Relaxed structures from a DFT study of Hf on Si's site at the intrinsic stacking fault on (111) in Si (Fd-3m)

They can include metastable forms, forms that only their symmetry keeps from distorting, and reference structures, such as a clean host or a free molecule. Many lattices were held, and may come from another functional. Learned potentials proposed many of the starting structures, and made any amorphous part.

A periodic cell with the fault and a point defect at one site (1 Hf and 191 Si atoms), relaxed in r2SCAN:
192
Lattice="11.54 -6.6626 0 0 13.3252 0 0 0 25.1684" pbc="T T T"
Si 0.009 0.004 0.008
Si 3.842 0.004 0.009
Si 1.926 3.323 0.008
Si 5.77 -3.331 2.333
Si 9.604 -3.323 2.334
Si 7.695 0.002 2.333
Si 5.785 3.339 2.334
Si 9.62 3.331 2.333
Si 0.001 6.661 2.333
Si 3.85 6.661 2.333
Si 7.696 6.664 2.333
Si 1.925 9.978 2.333
Si 0.005 0.002 2.38
Si 3.845 0.001 2.38
Si 1.925 3.328 2.38
Si 5.778 -1.114 3.129
Si 9.616 -1.103 3.126
Si 7.703 2.22 3.126
Si 11.537 2.215 3.126
Si 9.613 5.549 3.129
Si 1.925 5.559 3.129
Si 5.775 5.559 3.126
Si 3.853 8.878 3.126
Si 7.688 8.883 3.126
Si 11.512 -4.425 3.167
Si 3.878 2.238 3.167
Si 1.925 12.181 3.167
Si 11.279 -4.289 5.539
Si 5.778 -1.115 5.479
Si 9.579 -1.069 5.479
Hf 1.925 1.111 5.493
Si 7.748 2.234 5.48
Si 11.524 2.168 5.48
Si 4.113 2.374 5.537
Si 9.608 5.548 5.479
Si 1.923 5.562 5.479
Si 5.807 5.593 5.479
Si 3.864 8.831 5.479
Si 7.641 8.896 5.479
Si 1.922 11.911 5.537
Si 7.694 -2.221 6.271
Si 11.497 -2.114 6.286
Si 5.884 1.094 6.286
Si 9.618 1.111 6.279
Si 7.692 4.442 6.272
Si 11.469 4.353 6.286
Si 3.888 4.547 6.286
Si 1.924 7.774 6.271
Si 5.771 7.774 6.279
Si 9.506 7.757 6.286
Si 3.917 11.016 6.286
Si 1.922 1.111 8.284
Si 3.853 -2.221 8.629
Si 7.691 -2.22 8.624
Si 5.773 1.104 8.63
Si 9.615 1.111 8.63
Si 3.841 4.45 8.63
Si 7.692 4.443 8.624
Si 11.53 4.442 8.629
Si 0.002 4.45 8.629
Si 1.922 7.773 8.624
Si 5.768 7.773 8.63
Si 9.61 7.767 8.629
Si 0.054 0.033 9.319
Si 3.79 0.033 9.32
Si 1.922 3.268 9.32
Si 5.772 -3.331 9.418
Si 9.616 -3.331 9.401
Si 7.694 -0.002 9.418
Si 5.768 3.332 9.401
Si 9.612 3.331 9.418
Si 0 6.667 9.418
Si 3.844 6.667 9.418
Si 7.69 6.661 9.418
Si 1.922 9.995 9.401
Si 0.013 0.009 11.714
Si 3.83 0.009 11.714
Si 1.921 3.315 11.714
Si 5.769 -3.33 11.785
Si 9.614 -3.33 11.773
Si 7.691 0 11.785
Si 5.768 3.332 11.773
Si 9.614 3.333 11.785
Si -0.001 6.664 11.786
Si 3.844 6.664 11.785
Si 7.691 6.662 11.786
Si 1.921 9.994 11.773
Si 9.629 -5.557 12.548
Si 3.842 -2.205 12.548
Si 1.921 1.111 12.544
Si 5.754 1.106 12.548
Si 0.01 4.433 12.548
Si 3.832 4.433 12.548
Si 0 11.12 12.548
Si 7.694 -2.222 12.573
Si 9.614 1.111 12.576
Si 7.688 4.441 12.573
Si 1.921 7.777 12.573
Si 5.768 7.774 12.576
Si 9.621 -5.555 14.925
Si 3.845 -2.214 14.926
Si 7.695 -2.222 14.943
Si 1.922 1.111 14.92
Si 5.763 1.108 14.926
Si 9.615 1.111 14.945
Si 0.004 4.439 14.925
Si 3.84 4.439 14.926
Si 7.689 4.441 14.943
Si 11.539 4.449 14.925
Si 1.922 7.777 14.943
Si 5.768 7.774 14.945
Si 5.766 -3.327 15.726
Si 9.621 -3.334 15.721
Si 0.002 0.003 15.722
Si 3.842 0.003 15.722
Si 7.688 0.001 15.726
Si 1.922 3.328 15.722
Si 5.763 3.329 15.721
Si 9.618 3.335 15.726
Si 0 6.66 15.726
Si 3.844 6.66 15.726
Si 7.696 6.664 15.726
Si 1.922 10.002 15.721
Si 5.769 -3.33 18.081
Si 9.619 -3.332 18.077
Si 0.002 0.001 18.078
Si 3.845 0.001 18.078
Si 7.692 0 18.081
Si 1.923 3.33 18.078
Si 5.767 3.33 18.078
Si 9.617 3.333 18.081
Si 0.001 6.662 18.081
Si 3.846 6.662 18.081
Si 7.695 6.663 18.081
Si 1.923 9.998 18.078
Si 7.695 -4.441 18.865
Si 1.923 -1.108 18.867
Si 5.768 -1.109 18.866
Si 9.617 -1.112 18.865
Si 0.002 2.221 18.867
Si 3.845 2.221 18.867
Si 7.692 2.222 18.866
Si 1.923 5.55 18.866
Si 5.769 5.551 18.866
Si 9.619 5.554 18.866
Si 0.001 8.885 18.866
Si 3.846 8.885 18.865
Si 7.698 -4.443 21.224
Si 1.925 -1.108 21.225
Si 5.77 -1.109 21.222
Si 9.621 -1.112 21.224
Si 0.003 2.22 21.225
Si 3.847 2.22 21.225
Si 7.692 2.22 21.224
Si 1.925 5.55 21.222
Si 5.769 5.55 21.224
Si 9.62 5.553 21.222
Si 0.002 8.887 21.224
Si 3.848 8.887 21.224
Si 9.622 -5.553 22.014
Si 3.848 -2.216 22.014
Si 7.694 -2.22 22.005
Si 1.925 1.111 22.016
Si 5.768 1.109 22.014
Si 9.618 1.111 22.006
Si 0.005 4.439 22.014
Si 3.845 4.439 22.014
Si 7.696 4.443 22.006
Si 1.925 7.772 22.005
Si 5.772 7.773 22.006
Si 0.002 11.109 22.014
Si 9.624 -5.553 24.373
Si 3.847 -2.216 24.373
Si 7.692 -2.219 24.36
Si 1.925 1.11 24.375
Si 5.767 1.11 24.374
Si 9.619 1.11 24.362
Si 0.006 4.438 24.373
Si 3.846 4.437 24.374
Si 7.699 4.444 24.361
Si 1.926 7.769 24.36
Si 5.772 7.773 24.362
Si 0.004 11.11 24.374
Si 5.771 -3.33 25.147
Si 9.615 -3.329 25.148
Si 7.694 0.001 25.148
Si 5.777 3.334 25.148
Si 9.621 3.332 25.148
Si 0.002 6.661 25.148
Si 3.849 6.661 25.148
Si 7.697 6.664 25.148
Si 1.926 9.989 25.148

A periodic cell with the fault and a point defect at one site (1 Hf and 191 Si atoms), relaxed in r2SCAN:
192
Lattice="11.54 -6.6626 0 0 13.3252 0 0 0 25.1684" pbc="T T T"
Si 5.772 -3.333 2.327
Si 9.599 -3.321 2.289
Si 3.855 -0.004 2.326
Si 7.697 0 2.327
Si 1.926 3.336 2.326
Si 5.793 3.342 2.288
Si 9.62 3.33 2.327
Si 0.002 6.662 2.327
Si 3.851 6.662 2.327
Si 7.695 6.663 2.327
Si 11.538 6.659 2.326
Si 1.926 9.97 2.288
Si 7.696 -4.442 3.112
Si 11.516 -4.427 3.063
Si 5.776 -1.113 3.114
Si 9.619 -1.111 3.112
Si 3.877 2.236 3.062
Si 7.697 2.221 3.112
Si 9.617 5.55 3.114
Si 1.926 5.555 3.114
Si 5.774 5.551 3.112
Si 0.003 8.882 3.112
Si 3.849 8.882 3.112
Si 1.926 12.182 3.063
Si 11.354 -4.334 5.39
Si 4.038 2.329 5.39
Si 1.925 11.996 5.39
Si 5.775 -1.113 5.47
Si 9.599 -1.088 5.472
Si 7.725 2.225 5.472
Si 11.532 2.192 5.472
Si 9.616 5.55 5.469
Si 1.925 5.554 5.469
Si 5.791 5.574 5.472
Si 3.859 8.854 5.471
Si 7.667 8.888 5.472
Hf 1.925 1.11 6.236
Si 7.695 -2.221 6.26
Si 11.518 -2.175 6.261
Si 5.825 1.107 6.261
Si 9.619 1.11 6.26
Si 7.695 4.441 6.259
Si 11.513 4.397 6.261
Si 3.873 4.488 6.261
Si 1.926 7.772 6.259
Si 5.772 7.773 6.26
Si 9.567 7.769 6.261
Si 3.878 11.059 6.261
Si 9.616 -5.549 8.618
Si 7.691 -2.22 8.615
Si 11.537 -2.222 8.618
Si 5.773 1.113 8.618
Si 9.618 1.11 8.614
Si 3.852 4.44 8.618
Si 7.698 4.443 8.615
Si 1.925 7.768 8.615
Si 5.771 7.772 8.614
Si 0.004 11.101 8.618
Si 3.845 11.1 8.618
Si 1.925 1.11 8.816
Si 9.614 -3.33 9.408
Si 3.875 -0.016 9.446
Si 7.695 0.001 9.406
Si 5.775 3.333 9.407
Si 9.619 3.33 9.405
Si 1.925 3.361 9.446
Si 11.515 6.647 9.446
Si -0.001 6.662 9.405
Si 3.85 6.661 9.405
Si 7.694 6.664 9.405
Si 1.924 9.989 9.407
Si 5.77 9.992 9.406
Si 5.773 -3.333 11.778
Si 9.619 -3.332 11.78
Si 3.865 -0.01 11.809
Si 7.696 -0.001 11.778
Si 5.77 3.33 11.78
Si 9.616 3.329 11.778
Si 1.924 3.351 11.809
Si 0.001 6.664 11.778
Si 3.848 6.664 11.778
Si 7.693 6.661 11.778
Si 11.524 6.652 11.81
Si 1.925 9.994 11.78
Si 7.695 -2.222 12.57
Si 11.533 -2.214 12.583
Si 1.924 1.11 12.565
Si 5.781 1.113 12.583
Si 9.618 1.11 12.569
Si 3.855 4.448 12.583
Si 7.694 4.441 12.57
Si 11.538 4.431 12.582
Si 1.924 7.773 12.57
Si 5.771 7.772 12.569
Si 9.608 7.775 12.583
Si 3.85 11.094 12.583
Si 7.694 -2.221 14.942
Si 1.925 1.11 14.936
Si 9.618 1.11 14.94
Si 7.695 4.441 14.941
Si 1.925 7.772 14.941
Si 5.772 7.773 14.94
Si 9.614 -5.55 14.95
Si 11.537 -2.219 14.95
Si 5.775 1.112 14.95
Si 3.852 4.443 14.95
Si 0.002 11.099 14.95
Si 3.848 11.099 14.95
Si 5.773 -3.334 15.731
Si 9.615 -3.33 15.736
Si 0.002 0 15.727
Si 3.847 0 15.727
Si 7.697 -0.001 15.731
Si 1.925 3.33 15.727
Si 5.774 3.332 15.736
Si 9.617 3.329 15.731
Si 0.001 6.665 15.731
Si 3.849 6.665 15.731
Si 7.692 6.661 15.731
Si 1.925 9.99 15.736
Si 5.773 -3.333 18.082
Si 9.617 -3.331 18.087
Si 0.003 0 18.078
Si 3.847 0 18.078
Si 7.697 -0.001 18.082
Si 1.925 3.329 18.078
Si 5.773 3.331 18.087
Si 9.618 3.33 18.082
Si 0.002 6.663 18.082
Si 3.849 6.663 18.082
Si 7.694 6.661 18.082
Si 1.925 9.992 18.087
Si 7.695 -4.443 18.866
Si 1.925 -1.11 18.864
Si 5.77 -1.11 18.858
Si 9.619 -1.11 18.866
Si 0.003 2.22 18.864
Si 3.848 2.22 18.864
Si 7.696 2.219 18.866
Si 1.926 5.55 18.858
Si 5.771 5.552 18.867
Si 9.621 5.553 18.858
Si 0.001 8.883 18.866
Si 3.85 8.883 18.866
Si 7.695 -4.443 21.219
Si 1.926 -1.11 21.219
Si 5.769 -1.109 21.209
Si 9.619 -1.11 21.219
Si 0.003 2.22 21.219
Si 3.849 2.22 21.219
Si 7.697 2.22 21.219
Si 1.926 5.547 21.209
Si 5.773 5.552 21.219
Si 9.623 5.553 21.209
Si 0.002 8.882 21.219
Si 3.85 8.882 21.219
Si 9.62 -5.554 21.999
Si 3.85 -2.221 21.999
Si 7.69 -2.218 21.992
Si 1.926 1.11 22.005
Si 5.773 1.109 21.999
Si 9.62 1.11 22.004
Si 0.004 4.441 21.999
Si 3.849 4.441 21.999
Si 7.703 4.444 21.991
Si 1.926 7.765 21.991
Si 5.773 7.772 22.004
Si 0.002 11.104 21.999
Si 7.685 -2.215 24.341
Si 7.708 4.448 24.341
Si 1.926 7.758 24.341
Si 9.619 -5.552 24.352
Si 3.85 -2.223 24.352
Si 1.927 1.109 24.36
Si 5.774 1.11 24.352
Si 9.62 1.109 24.358
Si 0.002 4.441 24.352
Si 3.851 4.441 24.352
Si 5.773 7.772 24.358
Si 0.003 11.102 24.352
Si 5.772 -3.332 25.14
Si 9.606 -3.324 25.113
Si 0.001 -0.002 25.14
Si 3.852 -0.002 25.14
Si 7.695 0 25.14
Si 1.927 3.332 25.14
Si 5.788 3.339 25.112
Si 9.622 3.331 25.14
Si 0.003 6.66 25.14
Si 3.85 6.66 25.14
Si 7.698 6.663 25.14
Si 1.927 9.976 25.112

A periodic cell with the fault and a point defect at one site (1 Hf and 191 Si atoms), relaxed in r2SCAN:
192
Lattice="11.54 -6.6626 0 0 13.3252 0 0 0 25.1684" pbc="T T T"
Hf 0.632 0.366 2.071
Si 5.77 -3.328 2.336
Si 9.539 -3.247 2.327
Si 7.692 0.063 2.336
Si 5.767 3.331 2.337
Si 9.661 3.429 2.335
Si 3.899 6.632 2.336
Si 0.002 6.663 2.336
Si 7.799 6.654 2.335
Si 1.957 9.886 2.327
Si 3.835 -0.035 2.368
Si 1.887 3.34 2.368
Si 9.895 5.714 3.004
Si 5.794 -1.099 3.127
Si 9.591 -1.054 3.123
Si 3.828 2.211 3.132
Si 11.531 2.218 3.119
Si 7.724 2.285 3.11
Si 5.839 5.549 3.11
Si 1.944 5.569 3.127
Si 3.882 8.835 3.123
Si 7.685 8.879 3.119
Si 11.412 -4.212 3.288
Si 2.057 11.991 3.287
Si 9.681 5.591 5.385
Si 7.708 -4.432 5.477
Si 5.788 -1.097 5.486
Si 9.629 -1.095 5.483
Si 3.859 2.229 5.486
Si 7.715 2.25 5.467
Si 1.943 5.564 5.486
Si 5.804 5.559 5.467
Si 0.015 8.894 5.477
Si 3.865 8.889 5.483
Si 1.974 -1.133 5.591
Si 0.005 2.278 5.591
Si 7.755 4.479 6.226
Si 9.625 -5.55 6.272
Si 3.9 -2.23 6.321
Si 7.711 -2.212 6.264
Si 1.941 1.122 6.275
Si 5.794 1.13 6.257
Si 9.628 1.127 6.262
Si 0.017 4.495 6.321
Si 3.874 4.455 6.257
Si 1.938 7.786 6.264
Si 5.789 7.777 6.262
Si 0.004 11.113 6.272
Si 9.624 -5.544 8.623
Si 7.708 -2.213 8.619
Si 1.936 1.119 8.627
Si 5.786 1.123 8.612
Si 9.626 1.123 8.618
Si 3.864 4.451 8.611
Si 7.722 4.46 8.59
Si 1.936 7.784 8.619
Si 5.784 7.778 8.618
Si 0.009 11.109 8.623
Si 3.883 -2.224 8.658
Si 0.014 4.478 8.658
Si 5.8 -3.335 9.428
Si 9.631 -3.321 9.409
Si 0.009 0.007 9.407
Si 3.865 0.011 9.408
Si 7.705 0.009 9.404
Si 1.94 3.344 9.408
Si 5.795 3.348 9.388
Si 9.626 3.341 9.409
Si 0.01 6.693 9.428
Si 3.859 6.671 9.404
Si 7.705 6.668 9.409
Si 1.938 10.003 9.409
Si 5.782 -3.333 11.792
Si 9.62 -3.328 11.779
Si 0.003 0.003 11.778
Si 3.854 0.007 11.777
Si 7.697 0.004 11.776
Si 1.932 3.336 11.777
Si 5.779 3.338 11.764
Si 9.619 3.336 11.779
Si 0.003 6.676 11.792
Si 3.85 6.666 11.776
Si 7.697 6.664 11.779
Si 1.927 9.998 11.779
Si 9.619 -5.55 12.57
Si 3.851 -2.217 12.563
Si 7.7 -2.216 12.574
Si 1.926 1.113 12.567
Si 5.775 1.118 12.565
Si 9.615 1.116 12.574
Si 0.005 4.445 12.563
Si 3.855 4.445 12.565
Si 7.696 4.445 12.569
Si 1.93 7.778 12.574
Si 5.773 7.771 12.574
Si 0.002 11.107 12.57
Si 7.689 -2.221 14.943
Si 11.536 -2.228 14.931
Si 1.918 1.108 14.938
Si 5.766 1.111 14.936
Si 9.609 1.108 14.942
Si 3.844 4.439 14.936
Si 7.686 4.438 14.938
Si 11.533 4.439 14.94
Si 1.92 7.771 14.943
Si 5.764 7.769 14.942
Si 9.61 7.77 14.94
Si 3.838 11.105 14.931
Si 9.612 -3.334 15.725
Si 3.841 -0.001 15.722
Si 7.686 -0.001 15.73
Si 11.534 -0.01 15.717
Si 1.919 3.329 15.722
Si 5.764 3.329 15.728
Si 9.608 3.328 15.727
Si 3.841 6.658 15.73
Si 7.686 6.658 15.727
Si 11.534 6.66 15.727
Si 1.918 9.993 15.725
Si 5.758 9.995 15.717
Si 9.602 -3.339 18.077
Si 3.834 -0.006 18.075
Si 7.679 -0.007 18.082
Si 11.527 -0.021 18.065
Si 1.912 3.324 18.075
Si 5.757 3.324 18.081
Si 9.6 3.321 18.079
Si 3.833 6.654 18.082
Si 7.676 6.654 18.079
Si 11.526 6.655 18.08
Si 1.909 9.986 18.077
Si 5.745 9.994 18.065
Si 11.525 2.196 18.836
Si 7.664 8.884 18.836
Si 11.528 -4.448 18.859
Si 5.754 -1.116 18.863
Si 9.602 -1.12 18.862
Si 3.832 2.213 18.86
Si 7.677 2.212 18.869
Si 1.91 5.542 18.863
Si 5.754 5.543 18.869
Si 9.6 5.543 18.86
Si 3.831 8.877 18.862
Si 1.912 12.209 18.859
Si 11.514 -4.448 21.213
Si 5.748 -1.118 21.218
Si 9.595 -1.123 21.218
Si 3.825 2.208 21.216
Si 7.669 2.208 21.226
Si 11.518 2.177 21.179
Si 1.906 5.537 21.218
Si 5.747 5.538 21.226
Si 9.594 5.539 21.212
Si 3.824 8.872 21.218
Si 7.644 8.887 21.179
Si 1.904 12.196 21.213
Si 11.521 4.388 21.942
Si 9.56 7.784 21.942
Si 7.669 -2.23 21.999
Si 11.52 -2.23 22.004
Si 1.898 1.096 21.993
Si 5.742 1.099 22.013
Si 9.595 1.096 22.002
Si 3.822 4.424 22.013
Si 7.673 4.43 22.006
Si 1.903 7.757 21.999
Si 5.746 7.762 22.002
Si 3.828 11.093 22.004
Si 1.861 1.075 24.35
Si 11.517 4.342 24.274
Si 9.518 7.804 24.274
Si 7.667 -2.228 24.357
Si 11.517 -2.227 24.36
Si 5.73 1.102 24.373
Si 9.587 1.095 24.36
Si 3.818 4.412 24.373
Si 7.679 4.434 24.36
Si 1.903 7.755 24.357
Si 5.741 7.756 24.36
Si 3.829 11.088 24.36
Si 11.382 6.572 24.879
Si 9.595 -3.33 25.14
Si 7.662 -0.007 25.149
Si 11.517 -0.007 25.149
Si 9.596 3.312 25.149
Si 3.824 6.64 25.149
Si 7.665 6.656 25.149
Si 1.913 9.976 25.14
Si 5.752 9.979 25.149
Si 3.799 -0.023 25.165
Si 1.879 3.303 25.165
Si 5.754 3.323 25.151

A periodic cell with the fault and a point defect at one site (1 Hf and 191 Si atoms), relaxed in r2SCAN:
192
Lattice="11.54 -6.6626 0 0 13.3252 0 0 0 25.1684" pbc="T T T"
Hf 11.537 -6.662 2.326
Si 9.589 -3.29 2.333
Si 3.897 0.001 2.332
Si 7.692 -0.002 2.33
Si 5.769 3.329 2.334
Si 9.594 3.284 2.332
Si 1.951 3.372 2.333
Si 0 6.662 2.335
Si 3.846 6.661 2.33
Si 7.643 6.663 2.332
Si 1.947 9.947 2.332
Si 5.771 9.991 2.334
Si 5.798 -1.118 3.121
Si 9.606 -1.084 3.121
Si 3.849 2.221 3.126
Si 7.674 2.197 3.121
Si 5.741 5.546 3.121
Si 1.933 5.578 3.121
Si 0.001 8.879 3.125
Si 3.866 8.859 3.122
Si 7.692 8.883 3.125
Si 2.102 -1.215 3.199
Si 0 2.43 3.202
Si 9.435 5.445 3.201
Si 1.949 -1.126 5.528
Si 5.771 -1.112 5.48
Si 9.617 -1.111 5.48
Si 0 2.25 5.53
Si 3.85 2.221 5.481
Si 7.693 2.22 5.48
Si 9.591 5.536 5.529
Si 1.923 5.552 5.481
Si 5.77 5.55 5.48
Si 0 8.879 5.48
Si 3.848 8.882 5.48
Si 7.69 8.884 5.48
Si 9.612 -5.55 6.267
Si 3.866 -2.233 6.3
Si 7.694 -2.221 6.266
Si 1.928 1.112 6.267
Si 5.772 1.108 6.265
Si 9.616 1.109 6.266
Si 3.847 4.442 6.266
Si 7.675 4.43 6.301
Si 0 4.463 6.301
Si 1.925 7.771 6.266
Si 5.769 7.77 6.266
Si 0.001 11.098 6.267
Si 9.615 -5.552 8.62
Si 3.86 -2.23 8.643
Si 7.695 -2.222 8.62
Si 1.925 1.111 8.62
Si 5.769 1.108 8.62
Si 9.616 1.111 8.62
Si 3.845 4.441 8.62
Si 7.679 4.433 8.644
Si 0 4.457 8.644
Si 1.924 7.773 8.62
Si 5.771 7.771 8.62
Si 0 11.101 8.62
Si 5.781 -3.338 9.421
Si 9.617 -3.33 9.41
Si 0 -0.001 9.404
Si 3.849 -0.002 9.41
Si 7.693 -0.001 9.408
Si 1.923 3.332 9.41
Si 5.759 3.324 9.421
Si 9.615 3.33 9.41
Si 0 6.674 9.422
Si 3.847 6.662 9.408
Si 7.692 6.661 9.41
Si 1.925 9.992 9.41
Si 5.775 -3.334 11.787
Si 9.616 -3.332 11.78
Si 0.001 -0.001 11.776
Si 3.847 0 11.78
Si 7.694 0 11.779
Si 1.925 3.33 11.78
Si 5.766 3.329 11.788
Si 9.618 3.33 11.78
Si 0 6.667 11.788
Si 3.847 6.662 11.779
Si 7.694 6.663 11.779
Si 1.924 9.992 11.78
Si 9.618 -5.554 12.57
Si 3.847 -2.222 12.566
Si 7.696 -2.22 12.573
Si 1.923 1.109 12.57
Si 5.77 1.108 12.573
Si 9.615 1.111 12.573
Si 0 4.441 12.567
Si 3.845 4.442 12.574
Si 7.694 4.441 12.566
Si 1.926 7.773 12.574
Si 5.77 7.77 12.573
Si 0 11.104 12.57
Si 9.617 -5.554 14.94
Si 3.845 -2.221 14.935
Si 7.694 -2.221 14.942
Si 1.923 1.109 14.94
Si 5.771 1.109 14.942
Si 9.616 1.11 14.942
Si 0 4.438 14.935
Si 3.846 4.442 14.943
Si 7.696 4.442 14.935
Si 1.925 7.772 14.943
Si 5.77 7.772 14.942
Si 0 11.103 14.94
Si 5.767 -3.33 15.722
Si 9.618 -3.332 15.726
Si 0 -0.001 15.729
Si 3.847 -0.001 15.726
Si 7.694 0 15.731
Si 1.923 3.33 15.726
Si 5.774 3.333 15.721
Si 9.616 3.331 15.726
Si 0 6.657 15.722
Si 3.847 6.662 15.731
Si 7.694 6.661 15.726
Si 1.925 9.994 15.726
Si 9.616 -3.332 18.078
Si 3.846 -0.001 18.078
Si 7.693 -0.001 18.082
Si 1.923 3.33 18.078
Si 5.777 3.334 18.071
Si 9.616 3.329 18.078
Si 0 6.653 18.071
Si 3.846 6.661 18.082
Si 7.693 6.661 18.078
Si 1.923 9.992 18.078
Si 5.763 9.997 18.071
Si 0 13.324 18.082
Si 7.685 -4.438 18.845
Si 3.855 2.225 18.845
Si 0 8.872 18.846
Si 5.769 -1.111 18.863
Si 9.616 -1.113 18.863
Si 0 2.22 18.863
Si 7.694 2.22 18.863
Si 1.923 5.549 18.863
Si 5.771 5.552 18.863
Si 9.616 5.55 18.863
Si 3.846 8.883 18.863
Si 1.924 12.213 18.863
Si 5.768 -1.111 21.218
Si 9.615 -1.114 21.218
Si -0.001 2.221 21.217
Si 3.862 2.229 21.193
Si 7.695 2.219 21.218
Si 1.924 5.548 21.218
Si 9.615 5.55 21.217
Si 5.771 5.552 21.218
Si 0 8.863 21.193
Si 3.844 8.882 21.218
Si 7.677 8.891 21.193
Si 1.924 12.212 21.217
Si 7.691 -2.222 22
Si 1.946 1.122 21.97
Si 5.771 1.111 22
Si 9.617 1.107 22
Si 0 4.441 22.003
Si 3.849 4.441 22
Si 7.693 4.44 22.003
Si 1.922 7.769 22
Si 5.768 7.773 22
Si 9.593 7.785 21.97
Si 0 11.076 21.97
Si 3.847 11.102 22.003
Si 1.954 1.127 24.313
Si 9.585 7.789 24.314
Si 0 11.065 24.314
Si 7.693 -2.223 24.357
Si 5.77 1.108 24.356
Si 9.616 1.108 24.356
Si 0 4.444 24.359
Si 3.846 4.44 24.357
Si 7.689 4.438 24.359
Si 1.923 7.771 24.356
Si 5.769 7.771 24.356
Si 3.85 11.1 24.359
Si 0 13.323 24.91
Si 9.618 -3.329 25.143
Si 3.849 -0.005 25.143
Si 7.693 -0.002 25.142
Si 1.921 3.334 25.143
Si 5.767 3.328 25.146
Si 9.612 3.328 25.143
Si 0 6.665 25.147
Si 3.846 6.66 25.142
Si 7.69 6.657 25.143
Si 1.928 9.99 25.143
Si 5.773 9.99 25.146
